Relaxed structures from a DFT study of Mg on Ga's site at the Ga core of the Lomer edge dislocation in GaAs (F-43m)

They can include metastable forms and reference structures, such as a clean host or a free molecule. Learned potentials proposed many of the starting structures, and made any amorphous part.

The defect in the dipole's cell (As280Ga279Mg, net moment 0.9 μB), relaxed in r2SCAN:
560
Lattice="19.9079 -20.1493 -2.0116 19.9108 20.1493 1.9971 0 0 16.0337" pbc="T T T"
Ga 19.94 -18.003 -0.008
As 22.028 -16.575 -0.012
As 18.063 -16.511 -0.009
Ga 20.441 -12.25 -0.011
Ga 24.432 -12.293 -0.013
Ga 16.547 -12.138 -0.007
Ga 12.631 -11.973 -0.003
As 26.517 -10.897 -0.012
As 18.532 -10.751 -0.009
As 22.454 -10.814 -0.012
As 10.615 -10.667 -0.001
As 14.638 -10.673 -0.006
Ga 8.627 -6.667 0.003
Ga 12.604 -6.666 -0.003
Ga 16.5 -6.554 -0.007
Ga 20.37 -6.473 -0.01
Ga 24.38 -6.473 -0.011
Ga 28.469 -6.385 -0.012
Ga 32.581 -6.382 -0.012
As 10.613 -5.359 0.002
As 6.72 -5.218 0.004
As 14.504 -5.211 -0.004
As 18.358 -5.03 -0.008
As 22.322 -5.027 -0.009
As 26.359 -4.978 -0.011
As 34.69 -4.976 -0.012
As 30.524 -4.858 -0.012
Ga 9.361 -1.232 -0.023
Ga 11.808 -1.214 -0.003
Ga 5.542 -0.834 -0.029
Ga 15.671 -0.808 -0.007
Ga 1.536 -0.738 0
Ga 19.694 -0.739 -0.008
Ga 23.731 -0.698 -0.009
Ga 37.317 -0.698 -0.014
Ga 27.821 -0.622 -0.01
Ga 33.229 -0.621 -0.012
As 19.544 -19.406 1.995
Ga 18.289 -15.095 1.995
Ga 22.257 -15.146 1.989
As 20.326 -13.674 1.993
As 24.342 -13.736 1.998
As 16.474 -13.515 1.998
Ga 18.533 -9.356 1.995
Ga 22.456 -9.368 1.992
Ga 26.503 -9.406 1.99
Ga 10.615 -9.324 2.003
Ga 14.631 -9.327 1.998
As 8.604 -8.011 2.005
As 12.625 -8.011 1.999
As 16.58 -7.925 1.996
As 20.473 -7.897 1.994
As 24.467 -7.934 1.993
As 28.513 -7.883 1.992
Ga 10.617 -4.02 2.004
Ga 6.836 -3.846 2.007
Ga 14.381 -3.842 1.997
Ga 18.159 -3.616 1.996
Ga 22.132 -3.595 1.995
Ga 26.223 -3.522 1.994
Ga 34.827 -3.521 1.992
Ga 30.525 -3.364 1.993
As 8.789 -2.506 2
As 12.429 -2.493 2.001
As 5.104 -2.205 2.003
As 16.111 -2.201 1.997
As 20.052 -2.145 1.997
As 24.062 -2.117 1.996
As 36.985 -2.117 1.991
As 28.225 -2.024 1.994
As 32.824 -2.024 1.992
Mg 8.374 1.943 1.996
Ga 13.101 1.961 1.999
Ga 4.063 2.117 2.001
Ga 17.207 2.105 1.998
Ga 21.205 2.147 1.997
Ga 25.135 2.206 1.997
Ga 35.916 2.207 1.99
Ga 28.793 2.683 1.995
Ga 32.257 2.682 1.993
As 10.812 3.164 1.998
As 6.219 3.442 1.993
As 15.051 3.478 2
As 19.122 3.587 1.999
As 23.079 3.639 1.998
As 26.773 3.936 1.996
As 34.277 3.936 1.992
As 30.525 4.281 1.995
Ga 8.608 7.694 1.999
Ga 12.647 7.724 1.999
Ga 16.715 7.866 1.999
Ga 20.704 7.901 1.999
Ga 24.596 8.011 1.998
Ga 28.511 8.176 1.997
As 10.619 9.235 1.999
As 14.639 9.271 1.999
As 18.691 9.338 2
As 22.611 9.399 1.999
As 26.504 9.476 1.999
Ga 24.636 13.592 1.999
Ga 16.763 13.682 1.999
Ga 20.767 13.674 1.999
As 18.819 15.125 1.999
As 22.776 15.113 1.999
Ga 19.945 -18.004 3.998
As 22.038 -16.569 3.995
As 18.068 -16.511 3.999
Ga 20.441 -12.25 3.997
Ga 24.43 -12.285 3.997
Ga 16.546 -12.138 4.001
Ga 12.631 -11.973 4.005
As 26.516 -10.895 3.995
As 18.532 -10.751 3.999
As 22.452 -10.811 3.998
As 10.615 -10.667 4.007
As 14.638 -10.673 4.002
Ga 8.628 -6.667 4.01
Ga 12.604 -6.666 4.002
Ga 16.5 -6.554 3.999
Ga 20.37 -6.473 3.998
Ga 24.381 -6.473 3.997
Ga 28.469 -6.385 3.996
Ga 32.581 -6.383 3.997
As 10.614 -5.359 4.003
As 6.721 -5.218 4.006
As 14.504 -5.211 3.999
As 18.358 -5.031 3.999
As 22.322 -5.027 3.999
As 26.359 -4.978 3.998
As 34.69 -4.976 3.996
As 30.524 -4.858 3.997
Ga 9.357 -1.231 4.034
Ga 11.804 -1.212 4
Ga 5.545 -0.832 4.034
Ga 15.671 -0.808 4.002
Ga 1.538 -0.737 4.006
Ga 19.694 -0.739 4.002
Ga 23.731 -0.698 4
Ga 37.318 -0.697 3.995
Ga 27.821 -0.622 3.999
Ga 33.229 -0.621 3.996
As 7.672 0.49 4.013
As 13.483 0.538 3.996
As 3.665 0.689 3.999
As 17.561 0.696 4.002
As 21.592 0.746 4.002
As 25.626 0.818 4.001
As 35.423 0.819 3.994
As 29.281 1.346 3.999
As 31.768 1.345 3.998
Ga 10.688 4.643 4.001
Ga 6.382 4.886 3.968
Ga 14.851 4.913 4.007
Ga 18.894 5.009 4.003
Ga 22.856 5.055 4.003
Ga 26.682 5.309 4.001
Ga 34.371 5.308 3.996
Ga 30.526 5.58 3.999
As 8.592 6.182 3.995
As 12.686 6.239 4.016
As 16.81 6.417 4.007
As 20.821 6.479 4.004
As 24.668 6.635 4.003
As 28.518 6.842 4.001
As 32.535 6.842 3.998
Ga 10.619 10.738 4.003
Ga 14.646 10.758 4.005
Ga 18.686 10.782 4.004
Ga 22.608 10.793 4.003
Ga 26.511 10.822 4.003
As 16.679 12.223 4.004
As 24.56 12.221 4.003
As 12.63 12.271 4.004
As 20.667 12.251 4.003
Ga 22.98 16.53 4.002
Ga 19.009 16.557 4.002
As 21.086 18.003 4.001
As 19.548 -19.404 6.004
Ga 18.291 -15.095 6.003
Ga 22.258 -15.146 6
As 20.328 -13.674 6.002
As 24.347 -13.745 5.998
As 16.475 -13.516 6.005
Ga 18.533 -9.356 6.003
Ga 22.455 -9.367 6.002
Ga 26.503 -9.405 5.999
Ga 10.616 -9.324 6.011
Ga 14.631 -9.326 6.005
As 8.604 -8.011 6.012
As 12.625 -8.01 6.006
As 16.58 -7.925 6.003
As 20.472 -7.896 6.003
As 24.468 -7.934 6.001
As 28.512 -7.881 6.001
Ga 10.633 -4.04 6.016
Ga 6.835 -3.865 6.018
Ga 14.388 -3.849 6.003
Ga 18.163 -3.618 6.003
Ga 22.134 -3.596 6.004
Ga 26.223 -3.522 6.002
Ga 34.826 -3.521 6.001
Ga 30.525 -3.364 6.001
As 8.798 -2.543 6.019
As 12.438 -2.501 5.999
As 5.096 -2.231 6.02
As 16.116 -2.204 6.003
As 20.054 -2.145 6.005
As 24.062 -2.117 6.004
As 36.985 -2.117 5.999
As 28.225 -2.024 6.003
As 32.824 -2.024 6.001
Ga 8.128 1.836 5.999
Ga 13.036 1.917 6.001
Ga 4.05 2.091 6.002
Ga 17.181 2.1 6.005
Ga 21.195 2.147 6.006
Ga 25.131 2.207 6.006
Ga 35.919 2.207 5.998
Ga 28.792 2.683 6.003
Ga 32.257 2.683 6.002
As 10.615 3.09 5.995
As 6.231 3.456 5.997
As 14.995 3.463 6.008
As 19.102 3.584 6.007
As 23.071 3.638 6.007
As 26.77 3.936 6.005
As 34.279 3.935 6.001
As 30.525 4.281 6.003
Ga 8.604 7.694 5.994
Ga 12.649 7.729 6.016
Ga 16.715 7.867 6.011
Ga 20.704 7.902 6.008
Ga 24.596 8.011 6.007
Ga 28.511 8.176 6.005
As 10.618 9.234 6.007
As 14.64 9.274 6.013
As 18.691 9.338 6.009
As 22.611 9.399 6.007
As 26.504 9.476 6.007
Ga 24.636 13.592 6.007
Ga 16.763 13.682 6.008
Ga 20.767 13.675 6.007
As 18.819 15.125 6.006
As 22.776 15.113 6.004
Ga 19.947 -18.005 8.008
As 22.042 -16.569 8.005
As 18.07 -16.511 8.008
Ga 24.433 -12.292 8.004
Ga 20.441 -12.25 8.006
Ga 16.547 -12.139 8.009
Ga 12.631 -11.973 8.013
As 26.514 -10.894 8.005
As 18.532 -10.751 8.007
As 22.455 -10.815 8.004
As 10.615 -10.667 8.014
As 14.638 -10.673 8.009
Ga 8.631 -6.672 8.019
Ga 12.611 -6.674 8.014
Ga 16.503 -6.556 8.007
Ga 20.37 -6.472 8.007
Ga 24.382 -6.473 8.006
Ga 28.469 -6.384 8.005
Ga 32.58 -6.382 8.005
As 10.621 -5.369 8.018
As 6.72 -5.228 8.019
As 14.507 -5.215 8.007
As 18.36 -5.031 8.008
As 22.323 -5.028 8.008
As 26.359 -4.978 8.006
As 34.689 -4.976 8.005
As 30.524 -4.857 8.005
Ga 9.395 -1.249 8.014
Ga 11.831 -1.235 8.009
Ga 5.539 -0.834 8.018
Ga 15.677 -0.816 8.009
Ga 1.534 -0.744 8.015
Ga 19.694 -0.74 8.01
Ga 23.73 -0.698 8.009
Ga 37.319 -0.698 8.003
Ga 27.821 -0.622 8.007
Ga 33.229 -0.621 8.005
As 7.734 0.508 8.03
As 13.482 0.532 8.007
As 3.667 0.691 8.012
As 17.558 0.697 8.01
As 21.59 0.746 8.01
As 25.625 0.818 8.01
As 35.425 0.819 8.003
As 29.281 1.346 8.007
As 31.768 1.345 8.006
Ga 10.619 4.615 7.998
Ga 6.403 4.894 8.002
Ga 14.83 4.907 8.01
Ga 18.885 5.008 8.011
Ga 22.851 5.055 8.011
Ga 26.68 5.309 8.009
Ga 34.372 5.309 8.005
Ga 30.526 5.58 8.007
As 8.583 6.199 8.007
As 12.652 6.209 8.01
As 16.795 6.41 8.012
As 20.815 6.477 8.011
As 24.666 6.634 8.01
As 28.517 6.841 8.009
As 32.535 6.842 8.006
Ga 10.616 10.738 8.011
Ga 14.645 10.759 8.016
Ga 18.685 10.782 8.013
Ga 22.607 10.792 8.011
Ga 26.511 10.822 8.012
As 16.678 12.224 8.014
As 24.56 12.22 8.01
As 12.628 12.27 8.013
As 20.666 12.25 8.011
Ga 22.967 16.515 8.016
Ga 19.007 16.556 8.01
As 21.085 18.002 8.007
As 19.547 -19.404 10.013
Ga 18.29 -15.095 10.013
Ga 22.258 -15.146 10.012
As 20.327 -13.673 10.01
As 24.346 -13.744 10.008
As 16.475 -13.515 10.014
Ga 18.533 -9.356 10.012
Ga 22.455 -9.367 10.007
Ga 26.503 -9.405 10.011
Ga 10.617 -9.326 10.02
Ga 14.635 -9.33 10.015
As 8.605 -8.014 10.023
As 12.628 -8.016 10.017
As 16.581 -7.925 10.013
As 20.473 -7.896 10.01
As 24.468 -7.934 10.01
As 28.512 -7.881 10.009
Ga 10.627 -4.034 10.02
Ga 6.839 -3.865 10.024
Ga 14.393 -3.855 10.013
Ga 18.164 -3.619 10.013
Ga 22.134 -3.596 10.012
Ga 26.223 -3.522 10.011
Ga 34.826 -3.521 10.009
Ga 30.524 -3.364 10.01
As 8.794 -2.527 10.014
As 12.442 -2.51 10.016
As 5.106 -2.224 10.018
As 16.116 -2.206 10.014
As 20.054 -2.145 10.014
As 24.062 -2.117 10.013
As 36.986 -2.117 10.007
As 28.224 -2.024 10.011
As 32.824 -2.024 10.009
Ga 8.183 1.899 10.013
Ga 13.045 1.906 10.015
Ga 4.052 2.09 10.018
Ga 17.178 2.1 10.014
Ga 21.193 2.147 10.014
Ga 25.13 2.207 10.014
Ga 35.921 2.207 10.007
Ga 28.792 2.684 10.012
Ga 32.258 2.683 10.01
As 10.616 3.1 10.015
As 6.238 3.458 10.013
As 14.991 3.465 10.016
As 19.099 3.585 10.015
As 23.07 3.639 10.015
As 26.77 3.936 10.013
As 34.28 3.936 10.009
As 30.525 4.281 10.011
Ga 8.602 7.702 10.015
Ga 12.634 7.71 10.016
Ga 16.708 7.863 10.016
Ga 20.7 7.9 10.015
Ga 24.595 8.011 10.015
Ga 28.51 8.175 10.013
As 10.616 9.234 10.016
As 14.629 9.264 10.016
As 18.686 9.335 10.016
As 22.608 9.397 10.014
As 26.503 9.475 10.015
Ga 24.635 13.585 10.017
Ga 16.763 13.684 10.016
Ga 20.763 13.67 10.017
As 18.819 15.125 10.014
As 22.772 15.104 10.017
Ga 19.945 -18.004 12.018
As 22.037 -16.569 12.015
As 18.068 -16.511 12.016
Ga 24.429 -12.284 12.01
Ga 20.44 -12.25 12.015
Ga 16.547 -12.139 12.019
Ga 12.631 -11.973 12.022
As 26.516 -10.895 12.015
As 18.532 -10.75 12.016
As 22.451 -10.81 12.01
As 10.615 -10.668 12.024
As 14.638 -10.673 12.02
Ga 8.63 -6.672 12.028
Ga 12.61 -6.672 12.02
Ga 16.503 -6.556 12.018
Ga 20.371 -6.473 12.015
Ga 24.381 -6.473 12.014
Ga 28.469 -6.385 12.014
Ga 32.581 -6.383 12.013
As 10.619 -5.367 12.021
As 6.721 -5.227 12.025
As 14.507 -5.214 12.02
As 18.36 -5.032 12.017
As 22.323 -5.027 12.016
As 26.359 -4.978 12.015
As 34.689 -4.977 12.013
As 30.524 -4.858 12.014
Ga 9.396 -1.248 12.02
Ga 11.833 -1.235 12.02
Ga 5.537 -0.834 12.019
Ga 15.677 -0.815 12.019
Ga 1.534 -0.744 12.026
Ga 19.694 -0.74 12.018
Ga 23.73 -0.698 12.017
Ga 37.318 -0.698 12.012
Ga 27.821 -0.622 12.016
Ga 33.229 -0.621 12.013
As 7.733 0.508 11.994
As 13.483 0.532 12.024
As 3.667 0.691 12.024
As 17.558 0.697 12.018
As 21.59 0.747 12.018
As 25.625 0.818 12.018
As 35.425 0.819 12.011
As 29.281 1.346 12.016
As 31.768 1.345 12.015
Ga 10.619 4.615 12.032
Ga 6.402 4.896 12.025
Ga 14.83 4.907 12.022
Ga 18.885 5.008 12.02
Ga 22.851 5.055 12.019
Ga 26.68 5.309 12.017
Ga 34.371 5.309 12.013
Ga 30.526 5.581 12.016
As 8.583 6.199 12.023
As 12.652 6.21 12.022
As 16.795 6.41 12.02
As 20.815 6.477 12.02
As 24.666 6.634 12.019
As 28.517 6.841 12.017
As 32.535 6.842 12.014
Ga 10.616 10.738 12.021
Ga 14.645 10.758 12.016
Ga 18.683 10.78 12.019
Ga 22.605 10.789 12.02
Ga 26.511 10.819 12.02
As 16.678 12.223 12.018
As 20.663 12.246 12.019
As 24.559 12.216 12.02
As 12.628 12.27 12.02
Ga 22.969 16.518 12.018
Ga 19.007 16.554 12.019
As 21.085 18.001 12.018
As 19.543 -19.405 14.021
Ga 18.289 -15.095 14.021
Ga 22.257 -15.145 14.022
As 20.326 -13.674 14.018
As 24.34 -13.734 14.007
As 16.474 -13.516 14.023
Ga 18.533 -9.356 14.021
Ga 22.456 -9.368 14.018
Ga 26.502 -9.406 14.019
Ga 10.615 -9.324 14.029
Ga 14.631 -9.326 14.024
As 8.604 -8.011 14.032
As 12.625 -8.01 14.027
As 16.58 -7.925 14.023
As 20.473 -7.897 14.02
As 24.467 -7.934 14.019
As 28.513 -7.883 14.018
Ga 10.635 -4.038 14.027
Ga 6.835 -3.863 14.031
Ga 14.389 -3.849 14.024
Ga 18.163 -3.618 14.021
Ga 22.134 -3.596 14.02
Ga 26.223 -3.523 14.019
Ga 34.826 -3.521 14.017
Ga 30.525 -3.365 14.018
As 8.798 -2.539 14.011
As 12.439 -2.5 14.033
As 5.094 -2.231 14.016
As 16.116 -2.204 14.025
As 20.054 -2.145 14.022
As 24.062 -2.117 14.021
As 36.985 -2.117 14.016
As 28.225 -2.024 14.019
As 32.824 -2.024 14.017
Ga 8.126 1.838 14.026
Ga 13.036 1.918 14.029
Ga 4.049 2.091 14.034
Ga 17.181 2.1 14.024
Ga 21.194 2.147 14.023
Ga 25.131 2.207 14.022
Ga 35.919 2.207 14.015
Ga 28.792 2.684 14.02
Ga 32.257 2.683 14.019
As 10.614 3.091 14.036
As 6.23 3.458 14.028
As 14.995 3.463 14.025
As 19.102 3.584 14.024
As 23.071 3.639 14.023
As 26.77 3.936 14.021
As 34.279 3.936 14.017
As 30.525 4.281 14.02
Ga 8.604 7.695 14.037
Ga 12.649 7.729 14.016
Ga 16.714 7.867 14.022
Ga 20.703 7.901 14.024
Ga 24.596 8.011 14.023
Ga 28.511 8.175 14.022
As 10.617 9.235 14.025
As 14.64 9.274 14.019
As 18.691 9.337 14.024
As 22.61 9.398 14.024
As 26.504 9.475 14.024
Ga 24.634 13.586 14.024
Ga 16.762 13.681 14.024
Ga 20.762 13.668 14.022
As 18.817 15.123 14.023
As 22.771 15.104 14.019
As 7.671 0.486 16.005
As 13.484 0.539 16.036
As 3.663 0.689 16.037
As 17.561 0.697 16.027
As 21.592 0.746 16.026
As 25.626 0.818 16.026
As 35.423 0.819 16.019
As 29.281 1.346 16.024
As 31.768 1.345 16.023
Ga 10.688 4.644 16.03
Ga 14.851 4.913 16.026
Ga 18.894 5.009 16.028
Ga 22.856 5.055 16.028
Ga 26.682 5.309 16.026
Ga 34.371 5.308 16.022
Ga 30.526 5.58 16.024
As 8.591 6.183 16.035
As 12.686 6.239 16.015
As 16.81 6.416 16.026
As 20.821 6.479 16.028
As 24.668 6.634 16.027
As 28.518 6.841 16.026
As 32.535 6.842 16.023
Ga 10.619 10.738 16.029
Ga 14.645 10.758 16.028
Ga 18.686 10.782 16.029
Ga 22.607 10.792 16.028
Ga 26.511 10.821 16.029
As 16.679 12.223 16.028
As 20.666 12.25 16.029
As 24.56 12.22 16.029
As 12.63 12.271 16.029
Ga 22.965 16.514 16.021
Ga 19.006 16.555 16.028
As 21.084 18.002 16.028
Ga 6.38 4.889 16.059
